Relaxed surfaces of CuFeC5ON6 (I4mm)

Miller indices refer to the conventional cell with roughly a = 7.1 Å, c = 11.1 Å. A slab's termination, or an adsorbate's site, needn't be the most stable one. Unless it was free, the lattice is the bulk crystal's, which may come from another functional.

A (110) slab (30 C, 6 Cu, 6 Fe, 36 N and 6 O atoms), relaxed in r2SCAN:
84
Lattice="7.4118 0 0 -1.2928 14.7671 0 0 0 30.2828" pbc="T T F"
N 2.924 4.109 7.086
N 2.279 11.493 7.085
C 3.07 3.975 8.227
C 2.425 11.359 8.226
O 5.317 1.918 9.563
O 4.671 9.301 9.559
N 4.514 2.653 9.856
N 3.869 10.036 9.853
C 1.998 2.313 10.142
Fe 3.318 3.749 10.115
C 1.892 5.055 10.128
C 4.633 5.19 10.142
N 1.038 5.837 10.132
C 1.352 9.696 10.141
Fe 2.672 11.132 10.114
C 1.247 12.438 10.127
C 3.988 12.573 10.141
N 0.393 13.22 10.131
N 1.33 1.364 10.157
N 5.52 5.938 10.156
N 0.684 8.747 10.156
N 4.875 13.321 10.157
Cu -0.374 7.132 10.451
Cu -1.019 14.514 10.453
C 3.239 3.821 12.04
C 2.594 11.204 12.038
N 6.902 0.465 12.084
N 6.25 7.854 12.079
C 6.918 0.452 13.241
N 3.172 3.883 13.192
C 6.267 7.839 13.236
N 2.527 11.266 13.191
O 1.033 5.858 15.046
Fe 7.041 0.34 15.138
C 5.631 1.626 15.147
C 0.823 1.84 15.143
N 4.778 2.403 15.148
N 1.6 2.695 15.146
Cu 3.235 3.825 15.147
N 4.228 5.547 15.144
C 5.01 6.396 15.139
N 0.199 6.615 15.094
Fe 6.395 7.723 15.132
C 4.985 9.009 15.146
C 0.178 9.222 15.138
N 4.132 9.786 15.148
N 0.955 10.077 15.143
Cu 2.589 11.209 15.146
N 3.583 12.929 15.145
O 0.391 13.246 15.076
C 4.365 13.78 15.142
N -0.446 14.001 15.11
C 6.942 0.43 17.037
C 6.3 7.809 17.032
N 3.176 3.88 17.1
N 2.527 11.264 17.099
N 6.937 0.433 18.194
N 6.297 7.811 18.189
C 3.252 3.81 18.252
C 2.603 11.195 18.25
Cu -0.346 7.107 19.831
Cu -0.995 14.492 19.833
N 1.353 1.343 20.13
C 2.022 2.292 20.147
C 4.658 5.168 20.147
N 5.545 5.917 20.129
N 0.706 8.726 20.128
C 1.374 9.676 20.145
C 4.009 12.553 20.146
N 4.897 13.301 20.13
Fe 3.342 3.728 20.174
C 1.917 5.033 20.172
N 1.064 5.815 20.17
Fe 2.694 11.112 20.173
C 1.269 12.418 20.171
N 0.415 13.2 20.17
N 4.54 2.631 20.423
N 3.892 10.015 20.42
O 5.344 1.894 20.709
O 4.697 9.278 20.704
C 3.104 3.946 22.064
C 2.456 11.33 22.063
N 2.963 4.075 23.207
N 2.315 11.458 23.205

A (301) slab (30 C, 6 Cu, 6 Fe, 36 N and 6 O atoms, net moment 2 μB), relaxed in r2SCAN with the first 33 atoms held:
84
Lattice="7.0812 0 0 -3.5406 16.7721 0 0 0 27.7499" pbc="T T F"
C 2.19 8.398 11.451
C 4.892 8.398 11.451
Cu 3.541 3.079 11.684
C -1.351 13.916 11.785
C 1.351 13.916 11.785
N 3.541 5.201 12.143
C 3.541 6.331 12.387
N -2.167 13.783 12.591
N 2.167 13.783 12.591
Fe 3.541 8.218 12.794
N 2.167 2.52 12.969
N 4.915 2.52 12.969
N 3.541 9.821 13.14
O 3.541 10.922 13.378
C 1.351 2.309 13.758
C 5.73 2.309 13.758
Cu 3.541 13.762 13.992
C 2.19 7.827 14.092
C 4.892 7.827 14.092
N 3.541 15.884 14.45
C 0 0.242 14.694
N -1.374 7.694 14.898
N 1.374 7.694 14.898
Fe 0 2.129 15.101
N -2.167 13.203 15.277
N 2.167 13.203 15.277
N 0 3.732 15.448
O 0 4.833 15.686
C -1.351 12.992 16.065
C 1.351 12.992 16.065
Cu 0 7.673 16.299
C 1.351 1.738 16.399
C 5.73 1.738 16.399
N -1.302 8.357 4.254
C -0.974 8.556 5.349
O -0.029 5.464 6.256
C -0.591 8.782 6.633
N 0.009 0.398 6.867
N -0.013 4.582 6.998
C 0.006 1.537 7.122
Cu 3.547 15.438 7.467
N -0.267 8.971 7.732
Fe 0 3.247 8.053
N -2.039 14.569 8.219
N 2.046 14.586 8.223
C -1.298 14.396 9.091
C 1.303 14.409 9.094
C 1.502 3.246 9.345
C 5.581 3.237 9.346
Cu 0.001 9.335 9.553
N 0.05 11.273 9.841
C 0.025 12.398 10.105
N 4.87 3.145 10.253
N 2.211 3.151 10.253
Fe 0.002 14.279 10.477
N -1.449 8.599 10.587
N 1.452 8.628 10.592
N -0.001 15.885 10.811
O 3.542 0.212 11.065
N 0.017 9.761 16.535
C 0.01 10.875 16.833
N 2.095 1.628 17.277
N 4.988 1.65 17.282
Fe 0.001 12.694 17.402
N -1.318 7.222 17.637
N 1.316 7.168 17.628
N 0.007 14.214 18.015
Cu 3.54 1.984 18.51
C 2.047 7.04 18.516
C 5.034 7.083 18.524
O 0.023 15.249 18.476
C -1.299 12.023 18.63
C 1.296 12.037 18.643
N 3.592 3.845 19.07
C 3.578 4.985 19.297
N -1.986 11.56 19.443
N 1.979 11.595 19.47
Fe 3.542 6.861 19.617
N 3.335 0.98 20.128
N 3.52 8.398 20.245
O 3.51 9.391 20.791
C 3.11 0.493 21.155
C -0.696 16.71 22.369
N -0.922 16.252 23.41

A (301) slab (30 C, 6 Cu, 6 Fe, 36 N and 6 O atoms, net moment 2 μB), relaxed in r2SCAN with the first 33 atoms held:
84
Lattice="7.0812 0 0 -3.5406 16.7721 0 0 0 27.7499" pbc="T T F"
C 2.19 8.398 11.451
C 4.892 8.398 11.451
Cu 3.541 3.079 11.684
C -1.351 13.916 11.785
C 1.351 13.916 11.785
N 3.541 5.201 12.143
C 3.541 6.331 12.387
N -2.167 13.783 12.591
N 2.167 13.783 12.591
Fe 3.541 8.218 12.794
N 2.167 2.52 12.969
N 4.915 2.52 12.969
N 3.541 9.821 13.14
O 3.541 10.922 13.378
C 1.351 2.309 13.758
C 5.73 2.309 13.758
Cu 3.541 13.762 13.992
C 2.19 7.827 14.092
C 4.892 7.827 14.092
N 3.541 15.884 14.45
C 0 0.242 14.694
N -1.374 7.694 14.898
N 1.374 7.694 14.898
Fe 0 2.129 15.101
N -2.167 13.203 15.277
N 2.167 13.203 15.277
N 0 3.732 15.448
O 0 4.833 15.686
C -1.351 12.992 16.065
C 1.351 12.992 16.065
Cu 0 7.673 16.299
C 1.351 1.738 16.399
C 5.73 1.738 16.399
N -1.282 8.352 4.251
C -0.96 8.554 5.347
O -0.022 5.473 6.266
C -0.582 8.783 6.632
N 0.008 0.4 6.861
N -0.009 4.587 7.003
C 0.005 1.539 7.117
Cu 3.547 15.439 7.467
N -0.263 8.973 7.732
Fe 0 3.248 8.053
N -2.04 14.574 8.22
N 2.046 14.591 8.225
C -1.298 14.4 9.092
C 1.303 14.414 9.095
C 1.502 3.246 9.345
C 5.581 3.239 9.346
Cu 0.001 9.336 9.551
N 0.05 11.274 9.843
C 0.025 12.399 10.105
N 2.211 3.15 10.253
N 4.87 3.145 10.253
Fe 0.002 14.281 10.478
N -1.449 8.601 10.588
N 1.452 8.629 10.592
N -0.001 15.885 10.821
O 3.543 0.209 11.088
N 0.012 9.76 16.533
C 0.007 10.875 16.831
N 2.095 1.633 17.278
N 4.987 1.648 17.281
Fe 0 12.693 17.401
N -1.318 7.214 17.635
N 1.317 7.178 17.629
N 0.004 14.212 18.017
Cu 3.54 1.988 18.512
C 2.05 7.05 18.515
C 5.031 7.078 18.521
O 0.015 15.247 18.479
C -1.297 12.021 18.633
C 1.296 12.032 18.64
N 3.573 3.849 19.066
C 3.564 4.989 19.296
N -1.98 11.557 19.447
N 1.979 11.585 19.465
Fe 3.541 6.863 19.617
N 3.417 0.975 20.132
N 3.526 8.402 20.244
O 3.518 9.395 20.788
C 3.292 0.483 21.173
C -0.398 16.692 22.403
N -0.527 16.228 23.458

A (100) slab (30 C, 6 Cu, 6 Fe, 36 N and 6 O atoms, net moment 2.2 μB), relaxed in r2SCAN with the first 28 atoms held:
84
Lattice="13.0229 0 0 5.322 11.8858 0 0 0 23.4109" pbc="T T F"
N 6.013 1.314 10.634
C 12.114 2.02 10.611
C 10.645 4.288 10.611
N 3.656 4.951 10.634
N 15.185 7.257 10.634
C 8.264 7.963 10.611
C 6.795 10.231 10.611
N 12.829 10.894 10.634
N 12.524 1.314 11.426
C 5.603 2.02 11.449
C 4.134 4.288 11.449
N 10.168 4.951 11.426
N 8.674 7.257 11.426
C 14.775 7.963 11.449
C 13.306 10.231 11.449
N 6.317 10.894 11.426
Cu 0.017 0.011 12.8
O 2.456 1.591 12.8
N 3.401 2.204 12.8
Fe 4.778 3.096 12.8
C 6.397 4.145 12.8
N 7.368 4.774 12.8
Cu 9.19 5.954 12.8
O 11.628 7.534 12.8
N 12.574 8.147 12.8
Fe 13.95 9.038 12.8
C 15.57 10.088 12.8
N 16.54 10.717 12.8
N 3.052 2.617 4.933
N 12.269 8.503 4.979
C 2.83 3.233 5.887
C 12.031 9.134 5.918
C 2.697 4.037 6.985
C 11.882 9.954 7.002
N 10.188 4.981 7.053
N 6.327 10.922 7.055
N 9.766 8.281 7.348
N 13.622 2.34 7.352
C 10.677 4.348 7.892
N 2.722 4.787 7.86
C 6.82 10.29 7.893
N 11.896 10.716 7.868
C 12.697 2.541 8.021
C 8.842 8.483 8.019
O 9.258 1.512 8.568
O 5.406 7.453 8.571
N 10.131 2.155 8.896
N 6.279 8.097 8.898
Fe 11.369 3.173 9.247
Fe 7.517 9.116 9.247
C 12.707 4.496 9.353
N 13.49 5.35 9.377
C 8.855 10.439 9.35
N 9.638 11.294 9.373
Cu 15.347 5.729 9.513
Cu 11.495 11.668 9.515
N 12.287 1.222 14.159
C 5.615 2.091 14.183
C 4.176 4.254 14.193
N 10.263 4.997 14.176
N 8.621 7.15 14.234
C 14.818 8.074 14.181
C 13.372 10.211 14.181
N 6.274 10.983 14.245
C 10.905 4.415 14.947
C 11.913 1.976 14.954
N 6.021 1.472 15.072
N 3.746 4.858 15.083
N 15.284 7.509 15.078
C 8.316 7.819 15.127
C 6.739 10.41 15.135
N 12.977 10.84 15.069
Cu 15.478 5.866 15.995
Cu 11.6 11.734 15.995
Fe 11.836 3.38 16.189
Fe 7.748 9.246 16.38
C 12.973 4.732 16.842
N 13.988 5.305 16.939
C 9.325 10.239 16.947
N 10.302 10.879 16.965
N 10.734 2.926 17.334
N 6.838 8.677 17.701
O 9.736 2.85 17.899
O 6.25 8.314 18.622

A (110) slab (30 C, 6 Cu, 6 Fe, 36 N and 6 O atoms), relaxed in r2SCAN+rVV10:
84
Lattice="7.3729 0 0 -1.1931 14.6974 0 0 0 30.2564" pbc="T T F"
N 6.949 0.383 7.085
N 6.353 7.723 7.088
C 7.09 0.25 8.227
C 6.494 7.594 8.23
O 1.353 5.536 9.593
O 0.759 12.89 9.586
N 0.551 6.276 9.876
N -0.045 13.629 9.87
Fe 7.325 0.031 10.116
C 5.906 1.338 10.117
C 1.26 1.471 10.145
N 5.055 2.122 10.12
C 5.401 5.957 10.146
Fe 6.73 7.378 10.119
C 5.312 8.686 10.117
C 0.665 8.817 10.145
N 4.461 9.471 10.119
C 4.805 13.307 10.142
N 2.141 2.226 10.163
N 4.72 5.018 10.163
N 1.546 9.573 10.161
N 4.124 12.367 10.158
Cu 3.654 3.416 10.456
Cu 3.058 10.764 10.451
C 7.226 0.122 12.032
C 6.629 7.471 12.035
N 2.872 4.141 12.082
N 2.273 11.492 12.075
N 7.139 0.203 13.182
C 2.899 4.128 13.239
N 6.539 7.552 13.185
C 2.301 11.477 13.232
Cu 7.193 0.143 15.126
N 0.944 1.778 15.129
O 5.271 2.408 15.147
C 1.715 2.638 15.132
N 4.339 3.043 15.139
Fe 3.026 4.035 15.134
C 1.541 5.231 15.13
C 4.128 5.603 15.133
N 0.64 5.951 15.126
N 4.875 6.485 15.132
Cu 6.595 7.493 15.129
N 0.347 9.126 15.128
O 4.674 9.754 15.134
C 1.119 9.986 15.127
N 3.743 10.39 15.129
Fe 2.43 11.382 15.126
C 0.946 12.579 15.125
C 3.533 12.95 15.126
N 0.045 13.3 15.123
N 4.28 13.832 15.126
C 2.896 4.129 17.029
C 2.303 11.476 17.021
N 7.145 0.194 17.07
N 6.549 7.545 17.073
C 7.237 0.11 18.22
N 2.872 4.14 18.186
C 6.64 7.46 18.223
N 2.279 11.486 18.179
Cu 3.666 3.403 19.802
Cu 3.068 10.753 19.798
Fe 7.338 0.017 20.136
C 5.921 1.325 20.135
C 1.275 1.455 20.109
N 5.07 2.11 20.131
N 2.156 2.21 20.093
N 4.733 5.005 20.094
C 5.413 5.946 20.112
Fe 6.74 7.368 20.139
C 5.322 8.675 20.136
C 0.676 8.807 20.109
N 4.47 9.459 20.131
N 1.557 9.562 20.091
N 4.136 12.354 20.09
C 4.818 13.294 20.108
N 0.562 6.268 20.386
N -0.033 13.613 20.381
O 1.365 5.529 20.673
O 0.769 12.874 20.668
C 7.102 0.234 22.025
C 6.504 7.587 22.027
N 6.961 0.364 23.167
N 6.363 7.719 23.169

A (114) slab (50 C, 10 Cu, 10 Fe, 60 N and 10 O atoms, net moment 3.5 μB), relaxed in r2SCAN+rVV10 with the first 52 atoms held:
140
Lattice="12.421 0 0 4.3764 18.3022 0 0 0 26.0614" pbc="T T F"
C 0.227 0.1 11.152
C 8.625 9.251 11.152
C 7.358 3.234 11.269
N 5.361 7.816 11.309
C 3.336 12.385 11.269
N 13.759 16.967 11.309
N 8.275 3.637 11.844
C 6.302 8.229 11.835
N 4.253 12.788 11.844
C 14.7 17.38 11.835
N 5.059 2.224 11.903
N 13.457 11.375 11.903
N 2.742 6.665 12.518
N 11.141 15.816 12.518
C 11.091 1.497 12.743
C 8.602 7.159 12.743
C 7.069 10.648 12.743
C 4.58 16.31 12.743
N 10.614 2.549 12.768
N 9.055 6.097 12.768
Fe 7.785 8.882 12.844
N 6.592 11.7 12.768
N 5.032 15.248 12.768
Fe 16.184 18.033 12.844
O 4.567 2.007 12.894
O 12.966 11.159 12.894
Cu 9.714 4.27 13.01
Cu 5.692 13.421 13.01
C 2.238 6.443 13.534
C 10.637 15.594 13.534
C 0.971 0.427 13.652
N 11.394 5.008 13.692
C 9.369 9.578 13.652
N 7.372 14.159 13.692
N 1.887 0.83 14.227
C 12.335 5.422 14.217
N 10.286 9.981 14.227
C 8.313 14.573 14.217
N 7.07 8.567 14.286
N 15.469 17.718 14.286
N 8.776 3.857 14.9
N 4.754 13.009 14.9
C 2.215 4.351 15.126
C 13.102 7.841 15.126
C 10.614 13.502 15.126
C 9.08 16.992 15.126
N 2.667 3.289 15.15
Fe 13.819 6.074 15.227
N 12.625 8.892 15.15
N 11.066 12.44 15.15
Fe 9.797 15.225 15.227
N 8.603 18.043 15.15
C 8.767 14.826 6.461
O 5.778 13.606 6.675
N 6.512 13.89 7.505
Fe 8.153 14.565 7.848
N 7.424 2.923 7.881
N 3.473 12.199 7.952
C 8.856 12.773 8.072
C 7.352 16.319 8.068
N 6.812 17.342 8.143
N 9.243 11.683 8.16
N 0.776 2.504 8.279
N 10.833 8.193 8.258
C 12.729 3.562 8.391
C 11.314 7.14 8.358
Fe 11.917 5.314 8.495
Cu 1.768 0.837 8.595
N 9.431 1.226 8.58
N 3.524 1.64 8.649
Cu 10.183 10.009 8.604
N 11.947 10.8 8.626
N 10.344 4.842 8.711
N 5.468 10.585 8.662
C 6.77 2.81 8.833
C 15.205 12.029 8.869
C 9.613 15.169 8.943
C 13.628 5.995 9.042
O 9.299 4.676 9.131
C 4.404 1.965 9.326
C 12.822 11.126 9.31
O 9.865 1.622 9.541
N 2.177 6.394 9.53
N 10.527 15.537 9.547
O 5.961 11.057 9.555
N 0.692 0.3 10.115
N 9.081 9.501 10.12
C 5.097 4.309 10.335
N 4.606 5.354 10.347
C 13.484 13.463 10.345
C 6.578 0.788 10.39
N 3.012 8.883 10.377
C 2.567 9.949 10.381
N 12.981 14.502 10.352
N 11.398 18.024 10.385
Fe 5.802 2.53 10.469
Fe 14.204 11.69 10.473
Cu 3.693 7.063 10.593
Cu 12.065 16.205 10.606
Cu 3.379 1.484 15.33
O 6.564 8.341 15.264
Cu 11.787 10.642 15.266
O 14.985 17.506 15.283
C 8.28 3.602 15.918
C 4.214 12.81 15.909
C 11.378 15.926 15.994
C 2.97 6.761 16.071
N 4.942 2.154 16.27
N 13.279 11.313 16.301
N 12.319 16.344 16.516
N 13.083 5.775 16.677
N 3.869 7.155 16.681
N 9.092 14.892 16.684
C 5.914 2.548 16.77
C 14.236 11.77 16.776
N 8.815 9.342 17.236
N 2.092 0.92 17.263
Fe 7.551 3.241 17.537
Fe 3.441 12.514 17.523
C 6.74 4.997 17.57
N 6.247 6.05 17.587
N 4.646 9.662 17.575
C 4.197 10.734 17.558
C 8.344 1.503 17.668
O 12.584 5.593 17.667
Cu 5.417 7.843 17.651
C 15.125 14.279 17.659
O 8.628 14.652 17.68
Cu 13.736 16.962 17.663
C 1.18 0.516 17.847
N 8.878 0.473 17.791
N 14.733 15.37 17.786
C 7.885 8.935 17.888
C 5.02 13.162 18.331
C 9.09 3.968 18.353
C 0.096 0.035 18.526
N 6.939 8.52 18.592
N 10.082 4.379 18.804
N 5.995 13.617 18.777
N 15.96 17.925 19.075

A (114) slab (50 C, 10 Cu, 10 Fe, 60 N and 10 O atoms, net moment 3.5 μB), relaxed in r2SCAN+rVV10 with the first 52 atoms held:
140
Lattice="12.421 0 0 4.3764 18.3022 0 0 0 26.0614" pbc="T T F"
C 0.227 0.1 11.152
C 8.625 9.251 11.152
C 7.358 3.234 11.269
N 5.361 7.816 11.309
C 3.336 12.385 11.269
N 13.759 16.967 11.309
N 8.275 3.637 11.844
C 6.302 8.229 11.835
N 4.253 12.788 11.844
C 14.7 17.38 11.835
N 5.059 2.224 11.903
N 13.457 11.375 11.903
N 2.742 6.665 12.518
N 11.141 15.816 12.518
C 11.091 1.497 12.743
C 8.602 7.159 12.743
C 7.069 10.648 12.743
C 4.58 16.31 12.743
N 10.614 2.549 12.768
N 9.055 6.097 12.768
Fe 7.785 8.882 12.844
N 6.592 11.7 12.768
N 5.032 15.248 12.768
Fe 16.184 18.033 12.844
O 4.567 2.007 12.894
O 12.966 11.159 12.894
Cu 9.714 4.27 13.01
Cu 5.692 13.421 13.01
C 2.238 6.443 13.534
C 10.637 15.594 13.534
C 0.971 0.427 13.652
N 11.394 5.008 13.692
C 9.369 9.578 13.652
N 7.372 14.159 13.692
N 1.887 0.83 14.227
C 12.335 5.422 14.217
N 10.286 9.981 14.227
C 8.313 14.573 14.217
N 7.07 8.567 14.286
N 15.469 17.718 14.286
N 8.776 3.857 14.9
N 4.754 13.009 14.9
C 2.215 4.351 15.126
C 13.102 7.841 15.126
C 10.614 13.502 15.126
C 9.08 16.992 15.126
N 2.667 3.289 15.15
Fe 13.819 6.074 15.227
N 12.625 8.892 15.15
N 11.066 12.44 15.15
Fe 9.797 15.225 15.227
N 8.603 18.043 15.15
C 8.775 14.828 6.454
O 5.784 13.62 6.649
N 6.513 13.896 7.486
Fe 8.153 14.567 7.837
N 7.433 2.912 7.885
N 3.483 12.203 7.958
N 9.236 11.68 8.149
C 8.852 12.771 8.062
C 7.351 16.321 8.055
N 6.807 17.342 8.13
N 10.829 8.192 8.246
N 0.769 2.503 8.27
C 11.313 7.142 8.348
C 12.727 3.563 8.383
Fe 11.918 5.316 8.488
Cu 1.763 0.836 8.587
N 9.412 1.214 8.59
Cu 10.178 10.009 8.598
N 5.474 10.602 8.647
N 11.942 10.801 8.632
N 3.52 1.639 8.655
N 10.346 4.844 8.713
C 6.774 2.804 8.834
C 15.208 12.031 8.871
C 9.612 15.169 8.939
C 13.63 5.997 9.035
O 9.304 4.677 9.141
C 4.402 1.964 9.328
C 12.82 11.127 9.311
O 9.865 1.62 9.537
N 2.178 6.395 9.525
N 10.524 15.535 9.546
O 5.934 11.019 9.584
N 0.694 0.301 10.116
N 9.082 9.501 10.121
C 5.098 4.308 10.332
N 4.608 5.354 10.344
C 13.483 13.463 10.345
C 6.575 0.786 10.392
N 3.015 8.885 10.373
C 2.567 9.95 10.379
N 12.98 14.502 10.351
N 11.396 18.022 10.386
Fe 5.802 2.529 10.469
Fe 14.204 11.691 10.473
Cu 3.694 7.063 10.587
Cu 12.063 16.203 10.604
Cu 3.38 1.485 15.327
O 6.564 8.341 15.265
Cu 11.788 10.642 15.265
O 14.984 17.506 15.283
C 8.277 3.605 15.917
C 4.215 12.804 15.908
C 11.378 15.925 15.996
C 2.97 6.761 16.072
N 4.94 2.155 16.268
N 13.279 11.311 16.3
N 12.319 16.344 16.52
N 13.08 5.775 16.676
N 3.869 7.154 16.682
N 9.09 14.893 16.684
C 5.911 2.552 16.768
C 14.238 11.764 16.774
N 2.086 0.916 17.263
N 8.817 9.341 17.252
Fe 7.545 3.246 17.535
Fe 3.442 12.506 17.522
C 6.738 5.002 17.567
N 6.248 6.056 17.584
Cu 5.416 7.842 17.648
N 4.652 9.658 17.572
C 4.199 10.728 17.554
C 8.332 1.505 17.665
O 12.578 5.594 17.664
C 15.119 14.267 17.657
O 8.623 14.655 17.678
Cu 13.74 16.962 17.666
C 1.161 0.506 17.823
N 8.863 0.473 17.786
N 14.723 15.358 17.781
C 7.884 8.933 17.898
C 5.017 13.159 18.332
C 9.086 3.967 18.354
C 0.063 0.019 18.474
N 6.934 8.517 18.597
N 10.079 4.374 18.807
N 5.99 13.617 18.78
N 15.916 17.904 19.001

A (110) slab (50 C, 10 Cu, 10 Fe, 60 N and 10 O atoms), relaxed in r2SCAN+rVV10 with the first 36 atoms held:
140
Lattice="7.3729 0 0 -1.1931 14.6974 0 0 0 40.2525" pbc="T T F"
C 3.144 3.9 17.034
C 2.547 11.248 17.034
N 7.149 0.206 17.066
N 6.553 7.555 17.066
C 7.129 0.225 18.22
N 3.164 3.881 18.188
C 6.532 7.574 18.22
N 2.568 11.229 18.188
Fe 7.213 0.148 20.126
C 5.798 1.452 20.126
C 1.048 1.626 20.126
N 4.948 2.236 20.126
N 1.851 2.456 20.126
Cu 3.367 3.694 20.126
N 4.478 5.305 20.126
O 1.277 5.621 20.126
C 5.24 6.173 20.126
N 0.449 6.385 20.126
Fe 6.616 7.496 20.126
C 5.201 8.801 20.126
C 0.451 8.975 20.126
N 4.351 9.585 20.126
N 1.254 9.805 20.126
Cu 2.771 11.042 20.126
N 3.882 12.654 20.126
O 0.681 12.969 20.126
C 4.643 13.521 20.126
N -0.148 13.733 20.126
C 7.129 0.225 22.032
C 6.532 7.574 22.032
N 3.164 3.881 22.064
N 2.568 11.229 22.064
N 7.149 0.206 23.186
C 3.144 3.9 23.218
N 6.553 7.555 23.186
C 2.547 11.248 23.218
N 6.984 0.332 7.111
N 6.39 7.684 7.111
C 7.158 0.174 8.245
C 6.563 7.524 8.245
O 1.459 5.434 9.513
O 0.862 12.783 9.514
N 0.662 6.168 9.826
N 0.065 13.517 9.827
Fe -0.527 7.263 10.122
Fe -1.124 14.613 10.122
C 6.023 1.223 10.177
C 1.377 1.354 10.16
N 5.171 2.008 10.202
N 2.257 2.111 10.188
N 4.836 4.904 10.189
C 5.518 5.842 10.161
C 5.427 8.572 10.178
C 0.782 8.703 10.161
N 4.576 9.356 10.203
N 1.662 9.459 10.189
N 4.239 12.252 10.189
C 4.921 13.191 10.161
Cu 3.761 3.309 10.49
Cu 3.165 10.657 10.49
C -0.574 7.308 12.04
C -1.171 14.657 12.04
N 2.935 4.073 12.083
N 2.338 11.422 12.083
N 7.338 0.014 13.193
C 2.98 4.04 13.24
N 6.742 7.362 13.193
C 2.384 11.388 13.24
O 5.345 2.171 14.842
O 4.748 9.52 14.843
N 4.451 2.844 14.989
N 3.855 10.193 14.989
Cu 7.336 0.018 15.138
N 1.071 1.65 15.121
C 1.842 2.51 15.133
Fe 3.18 3.877 15.126
C 4.323 5.41 15.134
N 5.09 6.274 15.121
Cu 6.74 7.366 15.137
N 0.474 8.999 15.121
C 1.245 9.859 15.133
Fe 2.583 11.226 15.126
C 3.726 12.759 15.134
N 4.493 13.623 15.121
C 1.728 5.117 15.23
C 1.131 12.466 15.23
N 0.851 5.866 15.283
N 0.254 13.215 15.282
C 1.728 5.116 25.022
N 0.851 5.865 24.97
C 1.131 12.465 25.022
N 0.254 13.214 24.97
Cu 7.336 0.017 25.115
N 1.071 1.649 25.132
C 1.842 2.509 25.12
Fe 3.18 3.876 25.126
C 4.323 5.41 25.118
N 5.09 6.274 25.131
Cu 6.74 7.365 25.115
N 0.475 8.998 25.131
C 1.246 9.858 25.12
Fe 2.583 11.225 25.126
C 3.727 12.758 25.118
N 4.493 13.623 25.131
N 4.452 2.843 25.262
N 3.855 10.192 25.262
O 5.345 2.17 25.408
O 4.749 9.52 25.408
C 2.981 4.038 27.013
C 2.384 11.387 27.013
N 7.339 0.011 27.059
N 6.741 7.361 27.058
N 2.936 4.069 28.17
C -0.574 7.306 28.211
N 2.339 11.42 28.17
C -1.169 14.654 28.212
Cu 3.764 3.304 29.762
Cu 3.166 10.654 29.762
N 5.174 2.004 30.049
N 4.576 9.353 30.049
C 6.025 1.219 30.075
C 1.38 1.35 30.092
N 2.26 2.106 30.064
N 4.837 4.9 30.063
C 5.519 5.839 30.09
Fe -0.526 7.261 30.129
C 5.427 8.568 30.074
C 0.782 8.7 30.091
N 1.662 9.456 30.063
N 4.24 12.249 30.063
C 4.923 13.187 30.091
Fe -1.122 14.608 30.131
N 0.663 6.165 30.424
N 0.067 13.513 30.426
O 1.46 5.431 30.737
O 0.864 12.779 30.74
C 7.161 0.17 32.008
C 6.564 7.52 32.007
N 6.987 0.329 33.142
N 6.391 7.68 33.141
